Relaxed structures from a DFT study of interstitial H in amorphous Ga2O3

They can include metastable forms and reference structures, such as a clean host or a free molecule. Learned potentials proposed many of the starting structures, and made any amorphous part.

A periodic cell (72 Ga, 1 H and 108 O atoms, charge -1), relaxed in r2SCAN:
181
Lattice="12.8044 0 0 0 12.8044 0 0 0 12.8044" pbc="T T T"
Ga 0.417 3.05 0.037
O 8.507 9.359 0.06
Ga 7.946 1.985 0.27
Ga 2.9 7.602 0.297
O 10.231 12.136 0.255
O 6.213 1.278 0.436
O 11.513 2.209 0.467
O 5.297 11.093 0.458
Ga 1.846 12.685 0.502
Ga 11.696 0.354 0.677
O 11.809 8.855 0.742
O 3.685 2.558 0.801
O 4.392 6.367 0.763
Ga 8.705 11.139 0.793
Ga 7.272 5.045 1.007
Ga 9.945 8.628 1.038
O 3.997 8.915 1.079
Ga 12.612 7.271 1.314
O 2.425 11.021 1.282
O 1.623 7.295 1.561
Ga 5.29 2.378 1.693
O 6.862 6.694 1.8
O 0.879 3.437 1.854
Ga 5.135 7.653 1.931
O 8.5 1.77 2.021
O 5.942 4.116 1.988
O 8.907 4.625 2.001
O 7.392 11.818 2.047
O 2.024 0.776 2.136
O 9.654 10.173 2.157
Ga 5.899 10.763 2.177
O 11.711 5.896 2.352
O 12.167 0.175 2.493
Ga 2.414 2.564 2.504
O 6.326 9.037 2.636
O 9.467 7.641 2.698
Ga 9.959 5.881 2.903
Ga 0.219 4.717 2.952
Ga 7.659 7.799 2.999
Ga 2.939 10.631 2.95
Ga 7.588 0.533 3.215
O 5.758 1.423 3.239
Ga 9.05 3.173 3.183
Ga 4.755 4.925 3.214
O 4.589 11.453 3.303
O 3.677 3.507 3.35
O 0.022 8.331 3.351
Ga 1.731 7.63 3.483
O 4.574 6.76 3.553
Ga 0.924 0.341 3.664
O 1.514 5.786 3.711
O 3.039 8.951 3.724
Ga 10.921 0.476 3.8
O 9.299 12.51 3.755
Ga 9.491 10.66 3.875
O 10.578 2.303 3.963
O 1.818 11.553 4.132
O 1.677 1.932 4.364
O 7.888 2.355 4.447
O 9.56 4.929 4.431
Ga 4.953 12.747 4.62
O 12.566 4.227 4.66
O 5.825 4.425 4.745
O 7.403 7.213 4.742
Ga 12.182 9.162 4.804
O 6.789 12.522 4.788
O 12.27 0.187 5.034
O 8.138 10.11 5.042
O 10.941 10.541 4.968
Ga 6.025 2.607 5.062
Ga 4.008 7.985 5.125
Ga 11.507 3.006 5.429
Ga 0.903 5.748 5.51
O 4.668 1.506 5.63
O 2.223 7.321 5.611
O 5.481 9.242 5.559
Ga 6.4 5.87 5.664
Ga 7.23 8.701 5.843
O 10.957 8.239 5.936
Ga 2.044 10.925 5.857
Ga 1.663 2.683 6.04
O 0.708 9.589 6.001
Ga 8.649 2.028 6.121
Ga 7.73 11.665 6.148
O 3.935 11.939 6.132
Ga 9.294 5.057 6.236
O 1.973 4.503 6.426
O 4.974 6.792 6.352
O 8.961 0.289 6.467
O 9.964 3.275 6.515
O 12.712 2.255 6.632
O 3.144 9.563 6.609
Ga 11.87 6.77 6.697
O 7.063 2.628 6.83
O 7.658 5.514 6.931
Ga 10.549 9.804 6.915
Ga 12.345 12.677 6.858
Ga 4.83 10.297 6.977
O 1.312 12.102 7.121
Ga 3.978 0.694 7.298
Ga 1.685 8.393 7.258
O 10.315 5.987 7.419
O 6.296 11.399 7.362
O 2.636 1.983 7.478
O 7.79 8.263 7.533
O 8.947 10.825 7.497
O 11.671 11.097 7.643
O 11.133 0.796 7.959
Ga 2.702 5.207 7.997
O 0.035 7.686 8.002
Ga 4.746 7.316 8.111
O 12.202 4.375 8.185
O 2.925 7.024 8.25
O 4.17 4.155 8.263
Ga 9.562 12.607 8.254
O 5.392 0.942 8.471
Ga 11.884 2.463 8.474
O 5.075 9.062 8.504
Ga 6.849 2.064 8.567
Ga 7.788 6.649 8.634
H 0.241 4.533 8.675
O 10.439 9.153 8.748
Ga 1.738 11.351 8.82
O 1.802 9.497 8.949
Ga 8.516 9.468 8.928
O 3.235 12.413 8.94
O 7.962 0.574 9.004
Ga 10.517 4.954 9.062
O 5.927 6.303 9.135
Ga 6.51 12.156 9.121
Ga 2.257 2.69 9.188
O 0.621 1.825 9.388
O 1.701 4.479 9.402
O 10.45 3.105 9.508
Ga 5.345 4.524 9.546
O 8.669 5.254 9.474
Ga 11.492 10.702 9.509
O 6.777 3.398 9.816
Ga 12.211 7.821 9.752
O 7.085 10.458 9.789
O 9.936 11.681 9.901
O 0.329 11.789 9.921
O 8.286 7.933 9.996
O 11.176 6.33 10.165
Ga 5.597 9.428 10.307
Ga 3.819 0.326 10.541
O 0.993 7.107 10.474
Ga 2.383 8.523 10.472
O 3.425 2.181 10.558
O 5.554 12.56 10.714
Ga 0.242 0.629 10.765
O 12.062 9.438 10.77
O 3.916 9.893 10.87
O 11.291 0.914 11.043
Ga 8.025 4.433 11.049
Ga 0.834 5.35 11.144
O 4.711 4.717 11.272
O 3.437 7.219 11.339
Ga 10.721 2.752 11.439
O 12.391 3.855 11.36
Ga 9.598 12.782 11.381
O 6.076 8.201 11.599
O 9.021 1.733 11.651
O 9.771 4.384 11.823
Ga 5.178 6.507 11.843
Ga 7.961 7.806 11.822
Ga 3.514 3.48 12.011
Ga 10.775 5.909 11.956
O 7.156 5.981 11.99
O 3.071 12.268 11.972
O 7.946 12.058 12.128
O 1.779 9.23 12.176
O 1.123 1.362 12.261
O 1.918 4.31 12.266
Ga 0.074 9.961 12.4
Ga 6.199 12.43 12.419
O 7.335 3.625 12.609
O 12.465 6.147 12.632
Ga 3.578 10.438 12.649
O 9.604 7.109 12.72
O 0.15 11.808 12.797

A periodic cell (72 Ga, 1 H and 108 O atoms, charge -1), relaxed in HSE06:
181
Lattice="12.8044 0 0 0 12.8044 0 0 0 12.8044" pbc="T T T"
Ga 0.418 3.029 0.042
O 0.152 11.789 0.019
O 8.51 9.351 0.058
Ga 7.959 1.989 0.272
Ga 2.901 7.617 0.304
O 10.235 12.128 0.259
O 6.232 1.274 0.429
O 11.524 2.187 0.47
O 5.314 11.102 0.462
Ga 1.846 12.676 0.503
Ga 11.702 0.338 0.688
O 11.802 8.84 0.731
O 3.701 2.558 0.804
O 4.388 6.377 0.768
Ga 8.709 11.129 0.793
Ga 7.275 5.04 1.008
Ga 9.94 8.62 1.035
O 4.009 8.917 1.078
Ga 12.609 7.257 1.282
O 2.452 11.027 1.292
O 1.611 7.311 1.554
Ga 5.307 2.367 1.679
O 6.856 6.684 1.803
O 0.886 3.452 1.853
Ga 5.14 7.654 1.927
O 8.497 1.773 2.026
O 5.937 4.11 1.978
O 8.907 4.621 2.01
O 2.01 0.784 2.129
O 7.401 11.812 2.053
O 9.637 10.158 2.164
Ga 5.907 10.764 2.179
O 11.721 5.899 2.343
O 12.164 0.175 2.506
Ga 2.413 2.566 2.502
O 6.334 9.034 2.626
O 9.456 7.621 2.679
Ga 9.972 5.875 2.895
Ga 0.235 4.732 2.954
Ga 7.657 7.788 2.995
Ga 2.95 10.638 2.965
Ga 7.589 0.532 3.212
O 5.766 1.427 3.23
Ga 9.056 3.168 3.185
Ga 4.763 4.915 3.209
O 4.602 11.453 3.307
O 3.647 3.536 3.352
O 0.008 8.357 3.362
O 4.587 6.753 3.546
Ga 1.705 7.663 3.471
Ga 0.923 0.344 3.664
O 1.507 5.824 3.717
O 3.038 8.95 3.721
Ga 10.924 0.476 3.813
O 9.304 12.513 3.756
Ga 9.471 10.665 3.877
O 10.582 2.303 3.967
O 1.828 11.564 4.139
O 1.669 1.935 4.361
O 9.574 4.939 4.427
O 7.893 2.365 4.451
Ga 4.961 12.751 4.624
O 12.566 4.249 4.655
O 5.838 4.424 4.735
O 7.391 7.224 4.738
Ga 12.169 9.169 4.82
O 6.793 12.536 4.788
O 12.271 0.176 5.04
O 8.112 10.119 5.042
O 10.912 10.529 4.977
Ga 6.038 2.608 5.063
Ga 4.019 7.932 5.09
Ga 11.509 3.027 5.42
Ga 0.917 5.766 5.514
O 4.681 1.515 5.622
O 2.246 7.343 5.624
O 5.443 9.217 5.572
Ga 6.416 5.864 5.658
Ga 7.206 8.708 5.839
Ga 2.022 10.94 5.867
Ga 1.657 2.689 6.036
O 10.958 8.247 5.957
O 0.702 9.591 6.002
Ga 8.65 2.036 6.122
O 3.943 11.96 6.125
Ga 9.312 5.064 6.228
Ga 7.722 11.675 6.152
O 4.985 6.768 6.344
O 1.973 4.508 6.425
O 8.95 0.3 6.472
O 9.965 3.282 6.5
O 12.706 2.272 6.619
Ga 11.879 6.79 6.716
O 3.107 9.63 6.67
O 7.066 2.629 6.833
O 7.679 5.522 6.916
Ga 10.529 9.812 6.921
Ga 12.335 12.667 6.862
Ga 4.812 10.297 6.978
O 1.295 12.1 7.136
Ga 3.98 0.702 7.287
Ga 1.694 8.407 7.266
O 10.334 5.977 7.415
O 6.284 11.389 7.358
O 2.635 1.984 7.468
O 7.773 8.263 7.523
O 8.931 10.84 7.491
O 11.656 11.096 7.647
O 11.13 0.8 7.947
Ga 2.691 5.204 8.004
O 0.043 7.704 8.018
Ga 4.748 7.308 8.094
O 12.208 4.371 8.192
O 2.933 7.014 8.242
O 4.145 4.144 8.296
Ga 9.557 12.612 8.253
O 5.39 0.938 8.461
Ga 11.888 2.463 8.465
O 5.068 9.048 8.504
Ga 6.842 2.062 8.565
Ga 7.784 6.645 8.629
H 0.244 4.52 8.68
O 10.402 9.178 8.748
Ga 1.734 11.345 8.829
Ga 8.494 9.466 8.915
O 3.222 12.417 8.948
O 7.95 0.572 8.994
O 1.799 9.494 8.981
Ga 10.522 4.952 9.06
O 5.926 6.288 9.11
Ga 6.504 12.154 9.113
Ga 2.264 2.687 9.182
O 0.623 1.825 9.379
O 1.689 4.468 9.4
O 10.462 3.108 9.505
O 8.674 5.259 9.472
Ga 11.476 10.693 9.507
Ga 5.341 4.524 9.552
O 6.777 3.405 9.806
Ga 12.254 7.803 9.775
O 7.069 10.454 9.778
O 9.942 11.701 9.899
O 0.322 11.786 9.925
O 8.265 7.932 9.984
O 11.184 6.33 10.158
Ga 5.592 9.414 10.301
Ga 3.816 0.319 10.543
O 1.015 7.083 10.491
Ga 2.392 8.531 10.493
O 3.42 2.173 10.56
O 5.556 12.568 10.71
Ga 0.238 0.633 10.751
O 12.067 9.429 10.761
O 3.925 9.89 10.888
O 11.294 0.914 11.044
Ga 8.028 4.438 11.046
Ga 0.837 5.323 11.146
O 4.709 4.717 11.276
Ga 10.728 2.746 11.435
O 12.393 3.838 11.371
O 3.444 7.23 11.353
Ga 9.609 12.778 11.39
O 6.078 8.186 11.587
O 9.034 1.724 11.663
O 9.775 4.38 11.809
Ga 7.962 7.802 11.81
Ga 10.768 5.907 11.94
Ga 5.173 6.505 11.854
Ga 3.517 3.47 12.011
O 7.156 5.976 11.994
O 3.081 12.268 11.982
O 7.956 12.05 12.131
O 1.774 9.226 12.186
O 1.117 1.342 12.255
O 1.918 4.285 12.26
Ga 0.07 9.954 12.398
Ga 6.212 12.43 12.408
O 7.352 3.626 12.609
O 12.456 6.134 12.616
O 9.605 7.111 12.699
Ga 3.598 10.449 12.661

A periodic cell (72 Ga and 108 O atoms), relaxed in r2SCAN:
180
Lattice="12.8044 0 0 0 12.8044 0 0 0 12.8044" pbc="T T T"
Ga 0.416 2.966 0.087
O 8.514 9.371 0.078
O 0.15 11.789 0.067
Ga 7.995 1.883 0.21
O 10.281 12.111 0.213
Ga 2.938 7.577 0.265
O 6.23 1.262 0.381
O 11.505 2.095 0.467
O 5.327 11.071 0.49
Ga 1.866 12.66 0.545
O 11.804 8.848 0.691
Ga 11.697 0.285 0.835
O 4.375 6.35 0.819
Ga 8.742 11.152 0.802
O 3.686 2.54 0.903
Ga 9.955 8.643 1.031
Ga 7.3 5.02 1.089
Ga 12.553 7.205 1.077
O 3.999 8.889 1.09
O 2.429 10.986 1.304
O 1.524 7.425 1.399
Ga 5.36 2.331 1.643
O 6.88 6.687 1.797
O 0.858 3.374 1.889
O 8.557 1.691 1.967
O 5.883 4.103 1.956
Ga 5.151 7.65 1.962
O 7.448 11.814 2.103
O 2.027 0.74 2.192
O 9.716 10.215 2.169
Ga 5.952 10.76 2.202
O 8.894 4.684 2.311
O 11.768 5.891 2.253
O 12.128 0.231 2.642
Ga 2.425 2.531 2.56
O 6.359 9.027 2.638
O 9.503 7.64 2.657
Ga 0.321 4.789 2.865
Ga 7.702 7.791 2.98
Ga 2.953 10.649 2.97
Ga 9.14 3.039 3.104
Ga 10.095 5.939 3.051
O 5.774 1.448 3.235
Ga 4.691 4.915 3.159
Ga 7.632 0.538 3.256
Ga 1.653 7.73 3.276
O 4.614 11.427 3.322
O 1.778 5.866 3.39
O 12.754 8.332 3.394
O 3.451 3.675 3.483
O 4.665 6.759 3.612
Ga 0.928 0.319 3.731
O 2.999 8.93 3.707
O 9.4 12.634 3.821
Ga 9.582 10.778 3.872
Ga 10.976 0.753 4.012
O 10.648 2.582 4.107
O 1.836 11.527 4.177
O 1.656 1.907 4.421
O 7.909 2.372 4.406
O 5.772 4.4 4.687
O 0.035 4.535 4.676
O 7.445 7.203 4.731
Ga 4.962 12.691 4.653
O 10.127 5.376 4.786
O 6.801 12.524 4.791
Ga 12.22 9.17 4.867
Ga 5.989 2.585 5.034
O 8.22 10.158 5.032
O 10.977 10.555 5.044
Ga 3.948 8.074 5.146
O 12.336 0.227 5.153
Ga 1.583 5.536 5.196
Ga 6.206 5.945 5.527
O 5.518 9.264 5.508
O 4.635 1.439 5.617
O 2.038 7.249 5.629
Ga 11.474 3.878 5.776
Ga 7.267 8.744 5.785
O 10.943 8.233 5.929
Ga 2.117 10.882 5.894
O 0.755 9.576 6.039
Ga 8.636 2.143 6.115
Ga 1.593 2.618 6.1
Ga 9.035 5.275 6.247
Ga 7.759 11.716 6.155
O 3.934 11.842 6.176
O 4.811 6.819 6.324
O 8.949 0.401 6.495
O 2.17 4.415 6.464
O 3.205 9.396 6.529
O 9.727 3.53 6.589
O 12.621 2.645 6.723
O 6.971 2.596 6.791
O 7.357 5.517 6.881
Ga 10.463 9.836 6.888
Ga 12.352 12.435 6.868
Ga 4.883 10.223 6.996
Ga 11.391 6.919 7.097
O 11.77 5.133 7.221
O 1.347 12.027 7.165
Ga 3.94 0.63 7.31
Ga 1.643 8.348 7.281
O 6.314 11.379 7.361
O 2.593 1.894 7.484
O 7.666 8.322 7.513
O 8.954 10.909 7.481
O 9.658 6.377 7.638
O 11.758 10.903 7.682
O 11.214 0.664 7.932
O 12.785 7.688 8.017
Ga 2.521 5.206 8.139
Ga 4.71 7.267 8.119
O 2.871 6.997 8.268
Ga 9.54 12.647 8.263
O 5.355 0.902 8.47
Ga 6.793 2.046 8.538
Ga 12.034 2.255 8.47
O 5.04 9.016 8.529
O 3.908 4.039 8.562
Ga 7.811 6.6 8.585
O 10.314 9.129 8.696
Ga 10.401 4.975 8.862
Ga 8.442 9.425 8.905
O 1.842 9.454 8.933
Ga 1.724 11.316 8.887
O 7.937 0.58 9.01
O 3.232 12.357 8.983
O 5.86 6.224 9.129
Ga 6.5 12.137 9.117
Ga 2.355 2.701 9.204
O 10.776 3.239 9.332
O 0.748 1.702 9.401
O 1.442 4.385 9.374
O 8.584 5.116 9.485
Ga 11.435 10.603 9.515
Ga 5.286 4.478 9.625
Ga 12.344 7.724 9.836
O 7.082 10.438 9.802
O 6.691 3.313 9.861
O 9.938 11.669 9.89
O 11.202 6.254 10.021
O 8.214 7.874 9.974
O 0.315 11.703 10.007
Ga 5.619 9.377 10.327
O 1.099 7.028 10.491
Ga 2.46 8.515 10.463
Ga 3.818 0.292 10.568
O 3.434 2.136 10.64
O 5.556 12.518 10.713
Ga 0.261 0.578 10.812
O 12.045 9.35 10.757
O 11.299 0.967 10.857
O 3.952 9.877 10.886
Ga 7.984 4.366 11.081
Ga 0.818 5.201 11.057
O 3.51 7.202 11.331
Ga 10.778 2.739 11.4
O 12.408 3.731 11.413
O 4.734 4.66 11.384
Ga 9.671 12.793 11.355
O 9.055 1.745 11.557
O 6.093 8.176 11.653
O 9.783 4.33 11.758
Ga 10.701 5.892 11.809
Ga 7.963 7.78 11.818
Ga 5.216 6.457 11.9
O 7.156 5.926 12.024
O 3.1 12.239 12.02
Ga 3.504 3.433 12.084
O 1.798 9.266 12.113
O 7.984 12.144 12.182
O 1.15 1.312 12.297
O 1.908 4.271 12.284
Ga 0.093 9.966 12.369
Ga 6.204 12.387 12.403
O 12.403 6.096 12.452
O 9.616 7.122 12.643
O 7.459 3.594 12.725
Ga 3.594 10.419 12.667
